Relaxed structures from a DFT study of TaF5 adsorbed on amorphous HfO2 with 6.7 OH per nm²

They can include metastable forms and reference structures, such as a clean host or a free molecule. Learned potentials proposed many of the starting structures, and made any amorphous part.

A slab (F5H14Hf28O63Ta), relaxed in r2SCAN+rVV10 with the first 49 atoms held:
111
Lattice="11.0452 0 0 -0.3012 10.8186 0 0 0 34" pbc="T T F"
H 3.936 6.808 5
O 4.146 7.473 5.655
H 0.503 1.544 6.021
H 2.618 3.776 6.006
O 1.034 0.885 6.479
O 1.971 3.436 6.627
H 6.892 8.544 6.691
O 1.544 9.102 6.869
O 9.528 8.735 7.066
Hf 3.057 7.979 7.209
H 4.377 10.627 7.22
O 2.018 6.307 7.3
O 4.565 9.685 7.311
O 6.901 8.257 7.61
Hf -0.088 9.996 7.559
O 10.165 4.413 7.75
Hf 2.333 1.742 7.914
O 4.261 1.958 7.916
Hf 1.026 4.792 7.981
H 6.879 6.044 7.958
O 9.872 0.572 8.287
O 6.962 5.309 8.578
O 7.571 2.533 8.751
Hf 8.725 8.243 8.782
O 1.72 0.124 8.932
Hf 5.617 9.168 9.042
O 1.548 3.061 9.13
Hf 8.717 4.309 9.109
O 3.958 7.954 9.117
Hf 5.618 2.347 9.356
O 9.403 6.454 9.389
O 10.53 9.066 9.431
O 5.564 0.263 9.567
Hf 8.797 1.012 9.78
O 7.66 9.826 9.836
O 0.983 5.385 9.872
O 5.046 4.194 9.951
O 6.887 7.56 9.973
O 9.74 2.813 10.215
Hf 6.206 5.764 10.69
O 1.466 8.172 10.661
Hf 0.733 10.249 10.7
Hf -0.152 6.857 10.828
Hf 0.517 3.438 10.92
O 7.726 4.499 10.956
O 4.279 2.079 11.061
O 6.846 1.814 11.203
Hf 3.387 7.977 11.179
O 5.192 9.052 11.168
O 9.964 0.163 11.243
O 0.983 1.479 11.329
O 4.188 6.113 11.339
O 2.81 10.167 11.53
Hf 5.141 0.298 11.647
O 10.296 5.037 11.589
Hf 7.393 8.711 11.742
Hf 4.012 4.003 11.757
O 9.405 8.094 11.793
O 2.085 3.848 12.173
O 6.758 6.87 12.465
O 6.689 10.449 12.503
Hf 7.468 3.109 12.621
O 5.75 4.18 12.637
O 0.458 9.9 12.711
O 0.398 6.867 12.904
Hf 10.788 1.071 12.973
O 8.845 1.714 13.233
O -0.082 3.16 13.242
O 3.062 8.133 13.253
O 4.354 0.307 13.507
Hf 10.241 5.146 13.574
Hf 2.237 10.129 13.746
O 8.27 4.718 13.774
Hf 10.181 8.582 13.756
H 5.782 4.889 13.892
O 7.937 8.718 13.869
O 3.216 5.189 13.991
O 1.554 1.237 14.057
Hf 7.943 0.13 14.178
Hf 1.877 3.33 14.197
O 6.607 1.789 14.274
Hf 7.441 6.67 14.341
O 9.652 10.503 14.317
O 3.884 2.849 14.417
Hf 1.953 6.813 14.368
O 9.462 6.817 14.623
H 5.322 9.39 14.595
O 0.764 5.074 14.809
O 5.871 5.368 14.793
O 0.986 8.607 14.839
O 5.821 10.021 15.129
Hf 4.913 1.3 15.228
O 3.064 10.626 15.66
Hf 4.191 4.71 15.8
O 6.465 7.609 16.022
O 3.006 6.526 16.141
O 2.341 3.68 16.279
F 7.726 10.814 16.322
H 5.917 6.929 16.529
H 2.698 10.361 16.507
O 5.056 2.943 16.609
H 1.663 4.249 16.662
H 3.305 7.092 16.862
F 5.705 0.48 17.091
Ta 6.399 9.435 17.063
O 5.094 5.712 17.352
F 4.668 8.729 17.364
H 5.472 2.812 17.464
F 8.057 8.699 17.551
H 5.75 5.298 17.918
F 6.345 9.877 18.873

A slab (F5H14Hf28O63Ta), relaxed in r2SCAN+rVV10 with the first 49 atoms held:
111
Lattice="11.0452 0 0 -0.3012 10.8186 0 0 0 34" pbc="T T F"
H 3.936 6.808 5
O 4.146 7.473 5.655
H 0.503 1.544 6.021
H 2.618 3.776 6.006
O 1.034 0.885 6.479
O 1.971 3.436 6.627
H 6.892 8.544 6.691
O 1.544 9.102 6.869
O 9.528 8.735 7.066
Hf 3.057 7.979 7.209
H 4.377 10.627 7.22
O 2.018 6.307 7.3
O 4.565 9.685 7.311
O 6.901 8.257 7.61
Hf -0.088 9.996 7.559
O 10.165 4.413 7.75
Hf 2.333 1.742 7.914
O 4.261 1.958 7.916
Hf 1.026 4.792 7.981
H 6.879 6.044 7.958
O 9.872 0.572 8.287
O 6.962 5.309 8.578
O 7.571 2.533 8.751
Hf 8.725 8.243 8.782
O 1.72 0.124 8.932
Hf 5.617 9.168 9.042
O 1.548 3.061 9.13
Hf 8.717 4.309 9.109
O 3.958 7.954 9.117
Hf 5.618 2.347 9.356
O 9.403 6.454 9.389
O 10.53 9.066 9.431
O 5.564 0.263 9.567
Hf 8.797 1.012 9.78
O 7.66 9.826 9.836
O 0.983 5.385 9.872
O 5.046 4.194 9.951
O 6.887 7.56 9.973
O 9.74 2.813 10.215
Hf 6.206 5.764 10.69
O 1.466 8.172 10.661
Hf 0.733 10.249 10.7
Hf -0.152 6.857 10.828
Hf 0.517 3.438 10.92
O 7.726 4.499 10.956
O 4.279 2.079 11.061
O 6.846 1.814 11.203
Hf 3.387 7.977 11.179
O 5.192 9.052 11.168
O 9.953 0.17 11.265
O 0.98 1.476 11.336
O 4.171 6.117 11.323
Hf 5.17 0.307 11.644
O 10.292 5.037 11.587
O 2.797 10.175 11.561
Hf 4.016 4.005 11.753
O 9.401 8.107 11.793
Hf 7.379 8.682 11.764
O 2.082 3.865 12.162
O 6.759 6.861 12.483
O 6.688 10.444 12.517
Hf 7.481 3.125 12.602
O 5.77 4.245 12.571
O 0.45 9.909 12.728
O 0.399 6.87 12.896
Hf 10.783 1.06 12.986
O -0.085 3.148 13.218
O 8.851 1.722 13.281
O 3.048 8.115 13.262
O 4.429 0.177 13.535
Hf 10.217 5.155 13.569
Hf 10.149 8.602 13.749
O 8.27 4.708 13.793
Hf 2.251 10.096 13.76
H 5.799 4.828 13.854
O 7.931 8.751 13.884
O 6.513 1.874 14.017
O 3.208 5.215 13.972
O 1.571 1.228 14.068
Hf 7.914 0.142 14.168
Hf 1.841 3.32 14.156
O 3.887 2.893 14.298
Hf 7.414 6.665 14.426
Hf 1.91 6.811 14.362
O 9.623 10.523 14.387
O 9.469 6.838 14.559
O 0.75 5.046 14.798
O 5.878 5.248 14.79
O 0.997 8.62 14.848
Hf 4.925 1.368 15.092
H 5.081 8.122 15.254
O 5.918 7.772 15.579
Hf 4.168 4.711 15.717
O 3.166 10.663 15.695
O 6.639 0.161 15.827
O 2.952 6.441 16.147
O 2.379 3.596 16.228
F 7.645 6.502 16.539
H 6.451 10.28 16.489
H 2.699 10.539 16.527
O 5.094 2.903 16.587
H 1.713 4.131 16.675
H 3.236 7.061 16.839
H 5.872 2.934 17.15
F 7.407 8.938 17.317
O 5.119 5.676 17.412
F 4.375 8.165 17.481
Ta 6.186 7.502 17.663
H 5.598 5.073 17.991
F 7.016 6.303 18.876
F 5.939 8.454 19.262

A slab (F5H14Hf28O63Ta), relaxed in r2SCAN+rVV10 with the first 49 atoms held:
111
Lattice="11.0452 0 0 -0.3012 10.8186 0 0 0 34" pbc="T T F"
H 3.936 6.808 5
O 4.146 7.473 5.655
H 0.503 1.544 6.021
H 2.618 3.776 6.006
O 1.034 0.885 6.479
O 1.971 3.436 6.627
H 6.892 8.544 6.691
O 1.544 9.102 6.869
O 9.528 8.735 7.066
Hf 3.057 7.979 7.209
H 4.377 10.627 7.22
O 2.018 6.307 7.3
O 4.565 9.685 7.311
O 6.901 8.257 7.61
Hf -0.088 9.996 7.559
O 10.165 4.413 7.75
Hf 2.333 1.742 7.914
O 4.261 1.958 7.916
Hf 1.026 4.792 7.981
H 6.879 6.044 7.958
O 9.872 0.572 8.287
O 6.962 5.309 8.578
O 7.571 2.533 8.751
Hf 8.725 8.243 8.782
O 1.72 0.124 8.932
Hf 5.617 9.168 9.042
O 1.548 3.061 9.13
Hf 8.717 4.309 9.109
O 3.958 7.954 9.117
Hf 5.618 2.347 9.356
O 9.403 6.454 9.389
O 10.53 9.066 9.431
O 5.564 0.263 9.567
Hf 8.797 1.012 9.78
O 7.66 9.826 9.836
O 0.983 5.385 9.872
O 5.046 4.194 9.951
O 6.887 7.56 9.973
O 9.74 2.813 10.215
Hf 6.206 5.764 10.69
O 1.466 8.172 10.661
Hf 0.733 10.249 10.7
Hf -0.152 6.857 10.828
Hf 0.517 3.438 10.92
O 7.726 4.499 10.956
O 4.279 2.079 11.061
O 6.846 1.814 11.203
Hf 3.387 7.977 11.179
O 5.192 9.052 11.168
O 9.981 0.173 11.238
O 1.004 1.499 11.344
O 4.189 6.128 11.354
O 10.279 5.051 11.585
O 2.809 10.195 11.559
Hf 5.172 0.291 11.665
Hf 7.387 8.724 11.742
Hf 4.025 3.957 11.8
O 9.412 8.114 11.781
O 2.062 4.034 12.152
O 6.788 6.88 12.437
Hf 7.45 3.115 12.612
O 5.783 4.291 12.631
O 6.698 10.447 12.554
O 0.454 9.922 12.716
O 0.384 6.876 12.907
Hf 10.771 1.083 12.97
O 8.838 1.747 13.242
O -0.08 3.175 13.18
O 2.988 8.135 13.251
O 4.463 0.106 13.58
Hf 10.235 5.146 13.565
Hf 10.158 8.608 13.73
O 3.822 2.867 13.845
O 8.27 4.729 13.794
Hf 2.241 10.1 13.754
H 5.718 5.037 13.884
O 7.951 8.71 13.85
O 1.523 1.281 14.066
O 6.48 1.768 14.135
Hf 1.841 3.361 14.103
O 3.219 5.334 14.114
Hf 7.956 0.148 14.246
Hf 7.497 6.665 14.293
O 9.644 10.52 14.331
Hf 1.866 6.854 14.376
O 9.51 6.829 14.613
O 0.748 5.04 14.814
O 5.814 5.557 14.771
O 0.96 8.662 14.855
Hf 4.716 1.542 15
O 3.278 0.002 15.657
Hf 4.174 5.029 15.868
F 8.372 1.505 16.026
O 2.55 3.566 16.145
O 7.068 10.088 16.072
O 6.891 7.495 16.174
O 5.135 3.255 16.305
O 2.799 6.637 16.259
H 6.903 8.489 16.253
H 2.662 0.1 16.389
H 1.819 3.89 16.685
H 6.163 7.058 16.721
F 5.571 0.836 16.84
H 5.878 3.129 16.91
H 2.894 7.207 17.025
O 5.083 6.054 17.402
Ta 7.478 0.458 17.508
H 5.596 5.601 18.076
F 9.167 0.131 18.22
F 7.176 2.229 18.173
F 6.374 10.253 18.846

A slab (F5H14Hf28O63Ta), relaxed in r2SCAN+rVV10 with the first 49 atoms held:
111
Lattice="11.0452 0 0 -0.3012 10.8186 0 0 0 34" pbc="T T F"
H 3.936 6.808 5
O 4.146 7.473 5.655
H 0.503 1.544 6.021
H 2.618 3.776 6.006
O 1.034 0.885 6.479
O 1.971 3.436 6.627
H 6.892 8.544 6.691
O 1.544 9.102 6.869
O 9.528 8.735 7.066
Hf 3.057 7.979 7.209
H 4.377 10.627 7.22
O 2.018 6.307 7.3
O 4.565 9.685 7.311
O 6.901 8.257 7.61
Hf -0.088 9.996 7.559
O 10.165 4.413 7.75
Hf 2.333 1.742 7.914
O 4.261 1.958 7.916
Hf 1.026 4.792 7.981
H 6.879 6.044 7.958
O 9.872 0.572 8.287
O 6.962 5.309 8.578
O 7.571 2.533 8.751
Hf 8.725 8.243 8.782
O 1.72 0.124 8.932
Hf 5.617 9.168 9.042
O 1.548 3.061 9.13
Hf 8.717 4.309 9.109
O 3.958 7.954 9.117
Hf 5.618 2.347 9.356
O 9.403 6.454 9.389
O 10.53 9.066 9.431
O 5.564 0.263 9.567
Hf 8.797 1.012 9.78
O 7.66 9.826 9.836
O 0.983 5.385 9.872
O 5.046 4.194 9.951
O 6.887 7.56 9.973
O 9.74 2.813 10.215
Hf 6.206 5.764 10.69
O 1.466 8.172 10.661
Hf 0.733 10.249 10.7
Hf -0.152 6.857 10.828
Hf 0.517 3.438 10.92
O 7.726 4.499 10.956
O 4.279 2.079 11.061
O 6.846 1.814 11.203
Hf 3.387 7.977 11.179
O 5.192 9.052 11.168
O 9.966 0.183 11.261
O 1.002 1.494 11.358
O 4.18 6.137 11.354
Hf 5.153 0.306 11.648
O 10.284 5.047 11.601
O 2.786 10.19 11.57
Hf 4.036 3.946 11.809
O 9.411 8.112 11.817
Hf 7.383 8.694 11.75
O 2.06 4.068 12.144
O 6.786 6.88 12.452
O 6.705 10.464 12.491
Hf 7.449 3.161 12.591
O 5.797 4.359 12.606
O 0.441 9.915 12.734
O 0.412 6.858 12.924
Hf 10.762 1.066 12.994
O -0.056 3.153 13.188
O 8.835 1.765 13.307
O 3.007 8.104 13.257
O 4.469 0.087 13.554
Hf 10.274 5.147 13.588
O 3.841 2.761 13.652
O 8.301 4.732 13.834
Hf 10.157 8.625 13.76
Hf 2.255 10.093 13.762
H 5.652 5.117 13.938
O 7.894 8.735 13.895
O 6.481 1.913 13.993
O 1.529 1.222 14.087
Hf 1.886 3.318 14.07
Hf 7.84 0.188 14.159
O 3.243 5.201 14.228
Hf 7.512 6.663 14.349
Hf 1.918 6.823 14.396
O 9.568 10.528 14.381
O 9.534 6.845 14.623
O 0.797 4.989 14.83
O 5.787 5.579 14.835
O 0.981 8.638 14.864
Hf 4.753 1.551 14.952
O 6.448 0.148 15.73
O 3.092 10.813 15.695
O 2.86 3.164 15.997
Hf 4.184 4.962 15.994
O 2.912 6.679 16.236
H 5.918 10.167 16.217
O 5.363 3.171 16.251
H 6.313 3.319 16.301
O 7.142 7.283 16.298
H 2.773 0.077 16.425
H 7.831 7.687 16.83
H 2.448 3.04 16.858
H 6.185 6.607 17.014
H 2.877 7.154 17.081
O 5.392 6.011 17.414
F 3.486 4.663 18.063
F 3.442 7.261 18.828
Ta 4.679 5.846 19.251
F 5.757 4.343 19.578
F 5.888 7.036 19.996
F 3.563 5.384 20.677
